Relaxed structures: In0.25Ga0.75As0.3125Sb0.6875/In0.1875Al0.8125As0.25Sb0.75 on InAs(001)

Each layer is strained to the substrate's lattice, and an alloy is one quasirandom cell.

A superlattice of the two layers (Al19As12Ga17In12Sb36), relaxed in r2SCAN:
96
Lattice="8.6069 0 0 0 8.6069 0 0 0 36.5525" pbc="T T T"
Ga 0.087 4.19 0.549
In 8.57 0.094 0.667
Ga 4.247 4.286 0.704
Ga 4.34 0.029 0.774
Sb 6.509 4.287 2.045
As 6.388 0.023 2.121
Sb 2.211 0.044 2.329
Sb 2.125 4.249 2.255
In 6.453 2.07 3.746
Ga 2.124 6.437 3.732
In 6.492 6.544 3.694
Ga 2.17 2.165 3.873
Sb 4.209 6.475 5.294
Sb 0.076 2.116 5.434
Sb 4.246 2.13 5.446
Sb 0.108 6.485 5.383
Ga 4.28 4.361 6.823
Ga 0.047 4.318 6.881
Ga 4.178 8.545 6.935
Ga 0.163 8.585 6.985
Sb 6.435 4.407 8.298
Sb 6.456 8.497 8.313
Sb 2.199 4.311 8.414
As 2.191 8.579 8.441
Ga 2.262 2.048 9.826
In 6.337 2.154 9.886
Ga 6.436 6.446 9.936
Ga 2.176 6.536 9.884
As 0.015 6.411 11.204
Sb 0.108 2.212 11.317
As 4.288 6.489 11.271
As 4.184 2.11 11.374
Ga 4.239 4.334 12.588
Ga 0.066 4.448 12.694
Ga 4.303 8.569 12.714
In 8.545 8.484 12.818
Sb 6.417 4.334 14.062
As 6.298 8.582 14.158
Sb 2.197 4.371 14.257
Sb 2.247 8.555 14.369
In 6.397 2.078 15.713
Ga 2.179 2.185 15.744
In 6.347 6.533 15.78
Ga 2.238 6.431 15.898
Sb 0.084 2.194 17.292
Sb 0.059 6.41 17.335
Sb 4.183 2.128 17.421
Sb 4.224 6.493 17.592
Al 0.031 4.287 18.884
In 0.128 0.01 19.009
Al 4.264 4.248 18.972
Al 4.127 0.072 19.109
Sb 6.476 4.186 20.4
Sb 6.386 0.121 20.503
Sb 2.125 4.296 20.523
As 2.195 0.041 20.664
In 6.418 6.427 22.029
Al 2.168 6.543 21.989
Al 2.068 2.102 22.061
Al 6.557 2.184 22.119
As 0.02 2.229 23.482
Sb 4.299 2.16 23.545
Sb 0.087 6.384 23.591
Sb 4.199 6.468 23.686
Al 0.022 4.161 25.044
In 0 0.127 25.084
Al 4.281 4.26 25.139
Al 4.295 0.061 25.156
Sb 6.466 4.243 26.641
Sb 2.137 4.225 26.655
Sb 2.213 0.066 26.755
Sb 6.387 0.06 26.751
Al 2.169 6.423 28.125
Al 6.433 6.435 28.153
Al 2.163 2.178 28.325
Al 6.429 2.174 28.342
As 0.018 2.221 29.596
Sb 0.013 6.38 29.626
As 4.268 2.143 29.682
Sb 4.285 6.461 29.733
Al 0.033 4.174 31.085
Al 4.276 4.156 31.102
In 0.092 0.098 31.169
Al 4.196 0.147 31.184
Sb 6.462 4.143 32.572
As 2.239 0.074 32.724
Sb 6.375 0.141 32.689
Sb 2.157 4.261 32.676
Al 2.202 6.573 34.055
Al 2.097 2.071 34.212
In 6.414 6.408 34.151
Al 6.555 2.185 34.326
As 0.05 2.199 35.623
Sb 4.294 2.14 35.746
Sb 0.121 6.4 35.655
Sb 4.193 6.479 35.802
